Relaxed point defects in LuTaO4 (P2/c)

Each is one defect in a periodic cell, named by the atoms that it adds and removes. Nearby atoms may have rearranged, and its site needn't be the most stable one. Unless it was free, the lattice is the bulk crystal's, which may come from another functional.

Ta in place of one O atom (Lu16O63Ta17, charge +1), loosely relaxed in r2SCAN:
96
Lattice="0 10.8529 0 -10.1082 5.4265 0.0358 -1.0641 5.4265 10.4102" pbc="T T T"
O -1.253 2.975 0.075
O -1.372 8.509 0.052
O -6.415 13.908 0.052
O -3.776 4.976 0.522
O -8.9 5.099 0.473
O -8.924 10.439 0.541
O -3.822 10.434 0.479
Ta -7.843 9.038 1.164
Ta -2.612 3.757 1.329
Ta -2.698 9.2 1.323
Lu -5.26 12.062 1.309
Ta -7.742 14.696 1.305
Lu -5.167 6.657 1.379
Lu -10.243 12.142 1.368
Lu -0.224 1.206 1.657
O -6.544 10.287 1.964
O -1.446 4.984 2.11
O -6.552 4.974 2.191
O -1.521 10.366 2.193
O -6.686 7.768 2.626
O -9.078 8.406 2.579
O -4.003 8.454 2.597
O -6.696 13.188 2.6
O -9.055 13.937 2.564
O -3.978 13.908 2.599
O -1.645 2.42 2.736
O -1.628 7.77 2.665
O -4.115 5.834 3.13
O -9.192 11.306 3.143
O -4.17 11.288 3.098
O -9.126 16.632 3.258
Lu -5.534 9.587 3.806
Lu -0.398 4.157 3.896
Ta -2.944 7.045 3.934
Ta -7.95 7.071 3.95
Ta -7.981 12.51 3.9
Ta -2.999 12.487 3.937
Lu -5.451 15.017 3.937
Lu -0.411 9.539 3.963
O -1.758 5.819 4.722
O -6.746 5.899 4.75
O -6.809 11.287 4.718
O -1.764 11.293 4.694
O -9.278 7.824 5.207
O -4.242 7.782 5.21
O -9.322 13.242 5.183
O -4.264 13.242 5.217
O -6.983 13.951 5.185
O -1.872 8.443 5.294
O -6.922 8.534 5.266
O -1.873 13.91 5.28
O -9.42 10.436 5.693
O -4.408 10.396 5.652
O -4.371 15.851 5.725
O -9.502 15.814 5.802
Lu -5.683 12.104 6.449
Lu -5.716 6.692 6.526
Ta -3.217 9.243 6.489
Ta -8.232 9.268 6.531
Lu -10.741 12.09 6.456
Lu -0.673 12.166 6.455
Ta -3.155 14.69 6.545
Ta -8.27 14.62 6.553
O -2.059 10.495 7.253
O -7.1 15.889 7.308
O -1.988 5.045 7.366
O -7.189 10.588 7.473
O -7 13.33 7.721
O -4.458 8.471 7.805
O -4.439 13.975 7.849
O -9.534 19.363 7.772
O -7.14 7.892 7.86
O -2.108 13.243 7.875
O -9.512 13.802 7.901
O -2.055 7.846 7.982
O -9.637 11.221 8.262
O -4.66 11.304 8.283
O -4.65 16.712 8.309
O -9.674 16.801 8.287
Ta -8.091 12.273 8.949
Lu -0.949 9.923 9.072
Ta -3.507 12.535 9.116
Lu -0.931 14.923 9.114
Lu -6.016 15.037 9.097
Ta -8.474 17.987 9.115
Ta -3.526 7.076 9.154
Lu -5.935 9.57 9.173
Ta -10.705 12.567 9.433
O -7.312 16.737 9.872
O -2.207 5.89 9.978
O -2.32 11.35 9.966
O -7.215 11.122 10.1
O -7.502 13.783 10.305
O -4.807 7.813 10.398
O -4.808 13.212 10.415
O -9.852 18.69 10.373

Ta in place of one O atom (Lu16O63Ta17, charge +3, atomic moments summing to 1.4 μB), loosely relaxed in r2SCAN:
96
Lattice="0 10.8529 0 -10.1082 5.4265 0.0358 -1.0641 5.4265 10.4102" pbc="T T T"
O -1.205 2.973 0.027
O -1.399 8.51 0.042
O -6.41 13.93 0.073
O -8.904 5.146 0.444
O -3.759 4.973 0.519
O -8.893 10.377 0.523
O -3.815 10.461 0.478
Ta -2.589 3.757 1.311
Ta -7.696 9.16 1.282
Ta -2.712 9.202 1.321
Lu -5.216 12.13 1.336
Ta -7.759 14.713 1.311
Lu -5.156 6.65 1.397
Lu -10.237 12.144 1.375
Lu -0.233 1.145 1.662
O -1.415 4.967 2.083
O -6.522 10.372 2.074
O -6.573 5 2.183
O -1.521 10.361 2.196
O -9.046 8.369 2.513
O -1.638 7.755 2.644
O -4.006 8.454 2.597
O -6.687 13.223 2.632
O -9.06 13.936 2.561
O -3.957 13.905 2.573
O -1.624 2.398 2.709
O -6.647 7.812 2.658
O -4.122 5.82 3.125
O -9.152 11.289 3.123
O -4.158 11.286 3.112
O -9.133 16.625 3.256
Ta -2.957 7.042 3.913
Ta -7.948 7.069 3.942
Lu -10.491 9.557 3.905
Lu -5.475 9.585 3.893
Ta -7.968 12.506 3.921
Ta -2.978 12.487 3.936
Lu -5.462 15.003 3.926
Lu -0.408 9.524 3.974
O -1.77 5.786 4.664
O -6.765 5.882 4.741
O -1.768 11.272 4.699
O -6.809 11.283 4.754
O -9.275 7.827 5.18
O -4.253 7.801 5.202
O -9.314 13.225 5.207
O -4.269 13.244 5.196
O -6.986 13.956 5.224
O -1.872 8.41 5.279
O -6.916 8.513 5.291
O -1.871 13.893 5.26
O -9.429 10.423 5.676
O -4.401 10.407 5.695
O -4.386 15.854 5.718
O -9.505 15.807 5.813
Lu -0.684 6.623 6.327
Lu -0.669 12.17 6.442
Lu -5.743 6.684 6.493
Ta -3.198 9.236 6.478
Ta -8.238 9.272 6.526
Lu -5.68 12.139 6.462
Ta -3.177 14.671 6.516
Ta -8.275 14.629 6.578
O -2.008 5.015 7.341
O -2.035 10.466 7.255
O -7.124 15.904 7.333
O -7.263 10.63 7.51
O -4.385 8.479 7.848
O -7.019 13.339 7.758
O -4.459 13.969 7.838
O -9.526 19.367 7.762
O -2.016 7.752 7.934
O -7.112 7.916 7.885
O -2.127 13.223 7.863
O -9.529 13.828 7.979
O -9.736 11.241 8.253
O -4.678 11.307 8.292
O -4.682 16.705 8.296
O -9.676 16.831 8.302
Ta -8.107 12.228 8.911
Ta -3.563 7.047 9.121
Lu -0.946 9.966 9.059
Ta -3.528 12.541 9.119
Lu -0.964 14.861 9.085
Lu -6.027 15.038 9.114
Ta -8.447 17.998 9.129
Lu -5.933 9.587 9.171
Ta -10.743 12.544 9.403
O -2.2 5.871 9.933
O -7.319 16.742 9.929
O -2.31 11.364 9.955
O -7.201 11.158 10.1
O -7.621 13.801 10.318
O -4.768 7.805 10.395
O -4.853 13.241 10.402
O -9.846 18.704 10.373

Ta in place of one O atom (Lu16O63Ta17, charge +5), loosely relaxed in r2SCAN:
96
Lattice="0 10.8529 0 -10.1082 5.4265 0.0358 -1.0641 5.4265 10.4102" pbc="T T T"
O -3.72 2.397 0.015
O -1.33 3.022 0.031
O -3.622 7.898 0.1
O -1.261 8.516 0.114
O -6.379 13.976 0.11
O -8.904 5 0.498
O -3.848 5.019 0.511
O -8.912 10.36 0.565
O -3.725 10.472 0.585
Lu -10.18 6.746 0.855
Lu -5.125 6.773 1.209
Ta -2.66 3.826 1.268
Ta -7.693 9.167 1.316
Lu -10.198 12.077 1.308
Lu -5.206 12.117 1.304
Ta -7.73 14.659 1.332
Ta -2.508 9.31 1.368
O -1.46 4.973 2.091
O -6.579 10.443 2.13
O -1.039 10.503 2.343
O -6.955 5.253 2.42
O -9.032 8.011 2.501
O -8.998 13.8 2.538
O -1.614 7.724 2.631
O -6.474 7.893 2.583
O -1.507 2.289 2.723
O -3.816 8.63 2.683
O -6.572 13.322 2.675
O -3.842 13.978 2.69
O -4.246 5.915 3.063
O -9.121 11.213 3.132
O -4.136 11.327 3.12
Ta -10.341 17.416 3.739
Ta -7.606 6.863 3.764
Lu -0.487 4.349 3.95
Ta -3.058 7.069 3.923
Lu -5.437 9.609 3.923
Ta -7.882 12.427 3.902
Ta -3.147 12.601 4.001
Lu -10.509 14.416 3.999
Lu -5.488 15.035 3.975
O -1.779 5.906 4.697
O -6.753 11.243 4.77
O -1.747 11.384 4.786
O -6.787 16.567 4.944
O -9.471 7.612 5.043
O -7.091 8.387 5.117
O -4.353 7.845 5.186
O -9.277 13.066 5.173
O -4.401 13.295 5.227
O -7 13.907 5.213
O -1.978 13.952 5.248
O -1.948 8.411 5.302
O -9.499 15.818 5.401
O -4.345 5.064 5.689
O -4.321 10.486 5.703
O -9.473 10.329 5.759
Ta -8.216 9.194 6.519
Ta -3.223 9.226 6.547
Ta -8.266 14.717 6.459
Lu -5.718 6.684 6.592
Lu -0.689 6.676 6.554
Lu -5.732 12.106 6.58
Ta -3.221 14.717 6.568
Lu -0.745 12.118 6.729
O -1.993 5.016 7.335
O -7.084 10.411 7.338
O -2.023 10.424 7.342
O -7.138 15.855 7.398
O -9.582 13.927 7.669
O -9.57 19.254 7.732
O -4.538 8.489 7.812
O -7.199 13.248 7.784
O -4.505 13.936 7.844
O -7.182 7.831 7.87
O -2.163 7.798 7.881
O -2.143 13.268 7.917
O -9.682 11.275 8.334
O -9.653 16.661 8.334
O -4.677 16.703 8.313
O -4.677 11.331 8.377
Ta -8.456 12.495 9.037
Ta -3.52 7.083 9.102
Lu -6.004 9.607 9.134
Lu -11.018 15.008 9.12
Ta -8.485 17.91 9.129
Lu -11.013 20.392 9.099
Ta -3.468 12.519 9.174
Lu -5.963 15.057 9.152
O -2.272 11.288 9.92
O -2.367 16.624 9.859
O -7.329 11.309 9.973
O -7.285 16.748 9.96
O -9.794 13.309 10.232
O -7.454 13.946 10.428
O -9.789 18.661 10.385

Ta in place of one O atom (Lu16O63Ta17, charge +7), loosely relaxed in r2SCAN:
96
Lattice="0 10.8529 0 -10.1082 5.4265 0.0358 -1.0641 5.4265 10.4102" pbc="T T T"
O -1.279 3.024 0.006
O -6.356 13.84 0.046
O -3.639 7.832 0.052
O -1.293 8.482 0.147
O -3.833 5.089 0.442
O -8.898 15.835 0.486
O -8.978 10.383 0.593
O -3.811 10.41 0.582
Lu -10.091 6.821 0.912
Ta -7.334 9.639 0.978
Ta -2.625 3.909 1.155
Lu -0.155 6.64 1.206
Lu -5.215 6.742 1.248
Lu -5.102 12.191 1.293
Ta -7.663 14.69 1.296
Ta -2.678 9.138 1.367
O -1.354 4.846 2.106
O -6.594 5.132 2.127
O -6.647 10.772 2.325
O -1.877 7.502 2.498
O -6.98 8.201 2.488
O -4.063 8.496 2.643
O -1.274 10.075 2.605
O -8.88 13.941 2.596
O -3.711 13.996 2.582
O -8.99 6.301 2.737
O -6.441 13.36 2.661
O -1.315 12.842 2.829
O -4.183 5.833 2.979
O -4.075 11.381 3.134
O -9.288 11.504 3.221
Ta -0.416 11.286 3.813
Ta -7.759 7.218 3.933
Lu -0.414 8.21 3.917
Ta -7.72 12.443 3.855
Lu -5.468 15.093 3.853
Lu -0.518 4.396 4.032
Ta -3.229 7.018 4.002
Lu -5.407 9.748 3.988
Ta -3.087 12.702 3.969
O -6.707 5.956 4.701
O -1.625 6.159 4.7
O -9.482 7.454 4.932
O -6.749 11.282 4.893
O -1.895 11.536 4.995
O -6.985 14.011 5.103
O -9.586 15.57 5.143
O -4.488 7.948 5.155
O -7.132 8.593 5.216
O -2.071 8.59 5.205
O -4.379 13.437 5.168
O -1.982 14.124 5.248
O -9.08 12.94 5.374
O -4.185 5.298 5.547
O -4.344 10.569 5.728
O -9.526 10.312 5.843
Ta -8.273 14.621 6.432
Ta -3.214 9.331 6.55
Ta -3.247 14.841 6.543
Lu -5.712 6.751 6.587
Lu -5.669 12.195 6.586
Ta -8.214 9.323 6.666
Lu -10.744 12.109 6.725
Lu -0.765 12.282 6.767
O -7.132 15.888 7.244
O -2.016 5.084 7.389
O -7.094 10.533 7.442
O -2.01 10.507 7.371
O -7.212 13.316 7.741
O -9.597 13.946 7.708
O -4.527 8.485 7.777
O -4.523 13.949 7.753
O -9.563 19.3 7.835
O -7.19 7.829 7.895
O -2.134 7.863 7.871
O -2.166 13.348 7.941
O -4.646 11.326 8.324
O -9.643 16.681 8.284
O -4.637 16.7 8.266
O -9.685 11.311 8.434
Lu -5.918 15.054 9.024
Ta -3.456 7.084 9.082
Lu -5.972 9.603 9.13
Ta -8.415 12.527 9.081
Lu -11.028 15.022 9.091
Lu -0.965 14.997 9.148
Ta -8.525 17.938 9.138
Ta -3.464 12.5 9.154
O -2.333 11.224 9.939
O -7.317 11.3 9.94
O -2.354 16.663 9.953
O -7.52 16.513 10.132
O -4.739 7.852 10.36
O -9.621 13.41 10.383
O -7.231 13.913 10.362
O -9.821 18.626 10.375

Ta in place of one O atom (Lu16O63Ta17, charge -1), loosely relaxed in r2SCAN:
96
Lattice="0 10.8529 0 -10.1082 5.4265 0.0358 -1.0641 5.4265 10.4102" pbc="T T T"
O -3.748 2.369 0.029
O -3.757 7.792 0.031
O -6.382 13.859 0.07
O -3.822 4.991 0.548
O -3.833 10.442 0.481
O -8.882 10.573 0.576
O -8.943 15.755 0.633
Ta -8.045 8.883 0.966
Ta -2.619 3.77 1.283
Ta -2.709 9.211 1.32
Lu -5.337 11.951 1.31
Lu -5.214 6.666 1.372
Lu -10.176 12.126 1.438
Ta -7.68 14.604 1.357
Lu -10.163 6.53 1.669
O -6.584 10.355 2.035
O -1.411 4.93 2.107
O -6.526 4.949 2.198
O -1.485 10.33 2.172
O -1.646 2.306 2.545
O -1.637 7.742 2.605
O -9.063 8.35 2.643
O -3.996 8.465 2.632
O -9.026 13.833 2.605
O -6.662 7.732 2.66
O -6.639 13.193 2.671
O -3.921 13.971 2.665
O -4.137 5.848 3.138
O -4.163 11.279 3.087
O -9.208 11.263 3.224
O -9.074 16.573 3.308
Lu -5.605 9.588 3.738
Ta -2.943 7.041 3.919
Lu -10.469 9.551 3.929
Ta -7.954 12.454 3.93
Ta -2.979 12.488 3.86
Ta -7.922 7.07 3.963
Lu -10.502 14.932 3.978
Lu -5.441 14.997 3.955
O -1.745 11.281 4.631
O -1.749 5.808 4.695
O -6.722 5.857 4.755
O -6.832 11.226 4.797
O -1.866 8.455 5.221
O -9.304 13.211 5.176
O -4.224 13.177 5.225
O -6.945 13.867 5.228
O -1.85 13.884 5.194
O -4.193 7.694 5.277
O -9.26 7.808 5.258
O -6.892 8.48 5.273
O -4.427 10.342 5.672
O -4.353 15.798 5.735
O -9.445 10.413 5.753
O -9.488 15.792 5.761
Lu -0.661 6.656 6.418
Lu -0.699 12.12 6.37
Lu -5.718 6.658 6.521
Ta -3.216 9.187 6.49
Ta -8.198 9.266 6.54
Lu -5.687 12.088 6.483
Ta -8.273 14.596 6.54
Ta -3.119 14.632 6.517
O -2.037 10.434 7.237
O -1.946 4.962 7.347
O -7.092 15.866 7.285
O -7.162 10.564 7.458
O -2.201 7.652 7.751
O -2.105 13.179 7.804
O -6.985 13.35 7.815
O -9.578 13.858 7.794
O -4.427 13.997 7.844
O -7.125 7.874 7.85
O -4.487 8.523 7.855
O -9.462 19.503 7.882
O -9.626 16.886 8.167
O -4.658 11.328 8.317
O -4.662 16.704 8.312
O -9.772 11.408 8.421
Ta -3.55 7.096 9.132
Ta -8.196 12.391 9.058
Ta -3.521 12.599 9.114
Lu -6.027 15.031 9.088
Ta -8.468 18.01 9.11
Lu -5.948 9.597 9.186
Lu -11.039 15.622 9.174
Lu -10.999 20.459 9.198
Ta -10.751 12.99 9.439
O -7.323 16.714 9.825
O -2.143 6.092 10.023
O -7.272 11.119 10.079
O -2.353 11.505 10.066
O -2.469 8.698 10.181
O -2.513 14.107 10.336
O -7.443 13.807 10.383
O -9.856 18.671 10.371

Ta in place of one O atom (Lu16O63Ta17, charge -3), loosely relaxed in r2SCAN:
96
Lattice="0 10.8529 0 -10.1082 5.4265 0.0358 -1.0641 5.4265 10.4102" pbc="T T T"
O -6.395 13.905 0.048
O -3.766 2.343 0.129
O -3.555 7.654 0.162
O -5.991 8.504 0.175
O -3.836 4.969 0.533
O -3.827 10.377 0.465
O -8.887 10.493 0.609
O -8.961 15.783 0.592
Ta -7.75 8.987 1.111
Ta -2.639 3.736 1.253
Lu -5.258 6.7 1.305
Ta -2.642 9.205 1.298
Lu -5.278 11.977 1.317
Ta -7.691 14.644 1.332
Lu -10.192 12.096 1.363
Lu -10.191 6.569 1.566
O -1.406 4.918 2.049
O -6.51 10.399 2.092
O -6.553 4.991 2.187
O -1.447 10.342 2.202
O -1.625 2.323 2.582
O -1.593 7.729 2.606
O -9.053 8.349 2.583
O -6.61 13.235 2.649
O -9.004 13.865 2.591
O -6.592 7.832 2.73
O -3.902 8.576 2.678
O -3.886 14.039 2.719
O -4.158 5.918 3.124
O -4.13 11.342 3.102
O -9.191 11.289 3.199
O -9.1 16.601 3.255
Lu -5.524 9.619 3.829
Ta -7.941 7.089 3.918
Ta -2.949 7.099 3.901
Lu -10.48 9.556 3.877
Ta -7.937 12.488 3.9
Ta -2.957 12.533 3.918
Lu -5.453 15.047 3.947
Lu -10.488 14.957 3.979
O -1.753 5.835 4.641
O -6.741 5.887 4.73
O -1.735 11.317 4.682
O -6.795 11.294 4.767
O -9.28 7.786 5.22
O -4.243 7.771 5.242
O -1.896 8.513 5.185
O -9.278 13.223 5.163
O -6.945 13.917 5.246
O -1.859 13.929 5.218
O -6.928 8.499 5.253
O -4.23 13.199 5.272
O -9.442 10.394 5.699
O -4.428 10.412 5.697
O -4.356 15.823 5.721
O -9.512 15.777 5.795
Lu -10.72 12.069 6.37
Lu -0.67 12.111 6.441
Lu -5.732 6.691 6.513
Ta -8.224 9.239 6.533
Ta -3.236 9.22 6.514
Ta -3.157 14.646 6.544
Lu -5.755 12.146 6.556
Ta -8.295 14.565 6.597
O -1.928 4.962 7.329
O -2.007 10.39 7.307
O -7.073 10.474 7.323
O -7.117 15.909 7.251
O -2.394 7.594 7.56
O -7.161 7.864 7.844
O -2.103 13.193 7.813
O -9.736 13.749 7.767
O -9.528 19.385 7.815
O -4.577 8.587 7.864
O -7.148 13.357 7.855
O -4.442 13.956 7.883
O -4.688 16.674 8.246
O -9.618 16.81 8.226
O -4.675 11.345 8.334
O -9.723 11.283 8.444
Lu -6.05 15.059 9.028
Ta -3.615 7.107 9.127
Ta -1.002 7.136 9.089
Ta -3.443 12.513 9.145
Ta -8.468 17.984 9.115
Lu -6.052 9.71 9.169
Lu -10.851 15.331 9.199
Lu -10.999 20.388 9.163
Ta -8.463 12.786 9.406
O -2.238 11.343 9.938
O -7.314 16.721 9.863
O -7.341 11.267 10.014
O -2.363 16.697 10.088
O -2.421 8.554 10.209
O -2.372 13.95 10.412
O -9.832 18.659 10.376

Ta in place of one O atom (Lu16O63Ta17, charge +2, atomic moments summing to 0.8 μB), loosely relaxed in r2SCAN:
96
Lattice="0 10.8529 0 -10.1082 5.4265 0.0358 -1.0641 5.4265 10.4102" pbc="T T T"
O -1.386 8.515 0.044
O -6.408 13.911 0.064
O -3.777 4.983 0.517
O -8.906 5.083 0.476
O -8.904 10.414 0.539
O -3.817 10.444 0.482
Ta -7.79 9.078 1.221
Ta -2.614 3.764 1.315
Ta -2.695 9.207 1.327
Lu -5.242 12.082 1.319
Ta -7.739 14.689 1.319
Lu -5.166 6.657 1.386
Lu -10.24 12.144 1.38
Lu -0.181 1.181 1.654
O -6.534 10.308 2.005
O -1.434 4.973 2.096
O -6.559 4.98 2.194
O -1.503 10.369 2.184
O -6.673 7.78 2.641
O -9.063 8.393 2.574
O -4.001 8.456 2.599
O -6.688 13.194 2.618
O -9.053 13.927 2.576
O -3.966 13.913 2.592
O -1.633 2.393 2.695
O -1.631 7.767 2.654
O -4.121 5.831 3.126
O -9.177 11.295 3.14
O -4.161 11.284 3.101
O -9.119 16.628 3.267
Lu -5.51 9.587 3.842
Ta -2.955 7.049 3.92
Lu -10.502 9.568 3.918
Ta -7.979 12.506 3.915
Ta -2.983 12.486 3.926
Lu -5.451 15.009 3.937
Ta -7.942 7.07 3.962
Lu -0.407 9.533 3.966
O -1.767 5.804 4.686
O -6.81 11.284 4.736
O -1.765 11.28 4.693
O -6.746 5.891 4.756
O -9.274 7.822 5.208
O -4.247 7.788 5.21
O -9.316 13.227 5.208
O -4.263 13.238 5.203
O -6.987 13.958 5.203
O -1.874 8.432 5.277
O -6.917 8.527 5.279
O -1.871 13.896 5.26
O -9.43 10.426 5.69
O -4.409 10.402 5.669
O -4.374 15.85 5.725
O -9.5 15.811 5.805
Lu -0.67 6.635 6.363
Lu -0.673 12.166 6.445
Lu -5.72 6.687 6.521
Ta -3.21 9.242 6.478
Ta -8.232 9.273 6.533
Lu -5.684 12.12 6.457
Ta -3.164 14.671 6.527
Ta -8.27 14.628 6.566
O -1.988 5.017 7.345
O -2.049 10.479 7.259
O -7.105 15.892 7.323
O -7.227 10.611 7.494
O -7.027 13.327 7.738
O -4.432 8.483 7.824
O -4.454 13.965 7.838
O -9.525 19.37 7.778
O -2.053 7.8 7.92
O -7.124 7.905 7.873
O -2.118 13.23 7.868
O -9.534 13.828 7.939
O -9.692 11.234 8.278
O -4.67 11.304 8.288
O -4.648 16.713 8.309
O -9.672 16.819 8.287
Ta -8.117 12.272 8.956
Ta -3.538 7.086 9.135
Lu -0.944 9.968 9.073
Ta -3.522 12.539 9.118
Lu -0.946 14.886 9.104
Lu -6.011 15.039 9.112
Ta -8.458 17.993 9.122
Lu -5.944 9.584 9.169
Ta -10.738 12.586 9.39
O -2.182 5.891 9.941
O -7.311 16.737 9.892
O -2.313 11.366 9.966
O -7.227 11.137 10.105
O -7.539 13.797 10.314
O -4.794 7.806 10.403
O -2.335 8.441 10.412
O -4.829 13.227 10.408
O -9.846 18.682 10.379

Ta in place of one O atom (Lu16O63Ta17, charge +4, atomic moments summing to 2.2 μB), loosely relaxed in r2SCAN:
96
Lattice="0 10.8529 0 -10.1082 5.4265 0.0358 -1.0641 5.4265 10.4102" pbc="T T T"
O -1.213 2.968 0.034
O -1.418 8.521 0.041
O -6.423 13.95 0.069
O -8.895 5.201 0.417
O -3.75 4.99 0.513
O -8.897 10.384 0.538
O -3.795 10.495 0.464
Ta -2.586 3.774 1.315
Ta -7.685 9.197 1.312
Ta -2.719 9.218 1.323
Ta -7.768 14.732 1.307
Lu -5.156 6.659 1.401
Lu -5.213 12.148 1.352
Lu -10.239 12.159 1.385
Lu -0.238 1.158 1.67
O -1.411 4.979 2.087
O -6.502 10.393 2.086
O -6.582 5.024 2.169
O -1.521 10.375 2.191
O -9.039 8.374 2.503
O -4.009 8.455 2.589
O -6.691 13.25 2.629
O -3.953 13.908 2.566
O -9.065 13.951 2.555
O -1.615 2.412 2.717
O -6.64 7.828 2.665
O -1.639 7.773 2.655
O -4.121 5.821 3.118
O -9.141 11.292 3.123
O -4.148 11.289 3.112
O -9.142 16.635 3.262
Ta -2.96 7.041 3.91
Ta -7.941 7.069 3.939
Lu -10.493 9.56 3.904
Lu -5.462 9.585 3.901
Ta -7.963 12.512 3.922
Ta -2.965 12.489 3.935
Lu -5.46 15.007 3.917
Lu -0.417 9.522 3.971
O -1.773 5.779 4.656
O -6.773 5.873 4.741
O -1.768 11.264 4.705
O -6.799 11.291 4.75
O -9.262 7.824 5.193
O -4.253 7.805 5.198
O -9.311 13.215 5.212
O -4.262 13.257 5.183
O -6.986 13.965 5.229
O -1.865 8.394 5.299
O -6.908 8.511 5.295
O -1.862 13.885 5.267
O -9.423 10.417 5.681
O -4.383 10.409 5.693
O -4.381 15.86 5.712
O -9.514 15.788 5.826
Lu -0.692 6.608 6.309
Lu -5.644 12.137 6.435
Lu -5.747 6.676 6.483
Ta -8.246 9.248 6.518
Ta -3.194 9.23 6.478
Lu -0.673 12.159 6.451
Ta -3.177 14.671 6.51
Ta -8.277 14.626 6.572
O -1.992 5.001 7.339
O -2.022 10.438 7.268
O -7.128 15.882 7.341
O -7.271 10.646 7.515
O -4.374 8.458 7.85
O -6.977 13.31 7.762
O -4.457 13.97 7.834
O -9.531 19.355 7.759
O -7.115 7.915 7.887
O -2.136 13.207 7.866
O -2.009 7.713 7.971
O -9.496 13.77 8.023
O -9.716 11.228 8.255
O -4.674 11.3 8.284
O -4.707 16.689 8.289
O -9.677 16.821 8.318
Ta -8.058 12.178 8.826
Ta -3.614 7.035 9.131
Lu -0.959 9.967 9.09
Ta -3.546 12.544 9.122
Lu -0.975 14.821 9.075
Lu -6.03 15.039 9.128
Ta -8.449 17.996 9.137
Lu -5.917 9.574 9.176
Ta -10.768 12.496 9.383
O -2.207 5.888 9.915
O -7.324 16.74 9.946
O -2.312 11.379 9.96
O -7.169 11.176 10.069
O -7.738 13.753 10.304
O -4.796 7.824 10.393
O -4.888 13.271 10.388
O -9.854 18.719 10.373

Ta in place of one O atom (Lu16O63Ta17, charge +6, atomic moments summing to 0.8 μB), loosely relaxed in r2SCAN:
96
Lattice="0 10.8529 0 -10.1082 5.4265 0.0358 -1.0641 5.4265 10.4102" pbc="T T T"
O -1.286 3.014 0.005
O -3.647 7.835 0.014
O -6.35 13.841 0.047
O -1.291 8.479 0.125
O -3.819 5.073 0.45
O -8.896 15.827 0.474
O -8.99 10.362 0.613
O -3.834 10.413 0.561
Lu -10.137 6.78 0.931
Ta -7.339 9.626 0.989
Ta -2.625 3.88 1.176
Lu -0.153 6.649 1.228
Lu -5.188 6.746 1.242
Lu -5.109 12.177 1.296
Ta -7.654 14.692 1.291
Ta -2.639 9.188 1.364
O -1.378 4.866 2.107
O -6.581 5.125 2.123
O -6.613 10.746 2.314
O -1.331 10.201 2.436
O -1.834 7.548 2.52
O -6.963 8.203 2.505
O -4.041 8.51 2.632
O -8.889 13.943 2.579
O -3.777 14.001 2.574
O -8.97 6.319 2.74
O -6.472 13.346 2.665
O -1.377 2.042 2.77
O -4.181 5.843 2.996
O -4.085 11.378 3.135
O -9.246 11.443 3.199
Ta -7.753 7.221 3.949
Lu -0.417 8.432 3.908
Ta -7.759 12.448 3.872
Ta -3.086 12.71 3.94
Lu -5.478 15.085 3.865
Ta -10.497 16.752 3.863
Lu -0.515 4.394 4.023
Ta -3.194 7.035 3.984
Lu -5.403 9.738 3.98
O -6.709 5.95 4.709
O -1.649 6.13 4.706
O -9.462 7.522 4.942
O -6.757 11.284 4.882
O -1.898 11.54 4.98
O -6.987 14.006 5.138
O -4.469 7.928 5.157
O -7.096 8.591 5.23
O -2.073 8.595 5.22
O -4.378 13.421 5.162
O -1.984 14.116 5.223
O -9.126 12.981 5.334
O -9.532 15.682 5.324
O -4.221 5.257 5.568
O -4.359 10.556 5.734
O -9.512 10.321 5.832
Ta -8.287 14.654 6.453
Ta -3.243 14.82 6.532
Lu -5.714 6.73 6.591
Ta -3.229 9.325 6.561
Lu -5.68 12.202 6.583
Ta -8.218 9.311 6.66
Lu -10.747 12.112 6.693
Lu -0.73 12.238 6.767
O -7.111 15.885 7.284
O -2.002 5.062 7.365
O -7.089 10.514 7.437
O -2.009 10.491 7.374
O -9.596 13.934 7.729
O -4.516 13.936 7.747
O -4.536 8.478 7.784
O -7.209 13.295 7.774
O -9.557 19.285 7.832
O -7.186 7.823 7.899
O -2.142 7.846 7.862
O -2.152 13.321 7.918
O -4.64 11.312 8.319
O -9.649 16.668 8.321
O -4.632 16.689 8.266
O -9.683 11.296 8.409
Lu -5.906 15.03 9.04
Ta -3.465 7.076 9.077
Lu -5.969 9.602 9.135
Ta -8.434 12.515 9.091
Ta -3.455 12.494 9.147
Lu -11.03 15.005 9.106
Lu -0.96 14.984 9.131
Ta -8.515 17.922 9.146
O -2.314 11.233 9.939
O -7.315 11.291 9.945
O -2.35 16.649 9.915
O -7.526 16.506 10.137
O -4.745 7.84 10.363
O -9.645 13.377 10.403
O -7.248 13.902 10.372
O -9.812 18.617 10.38
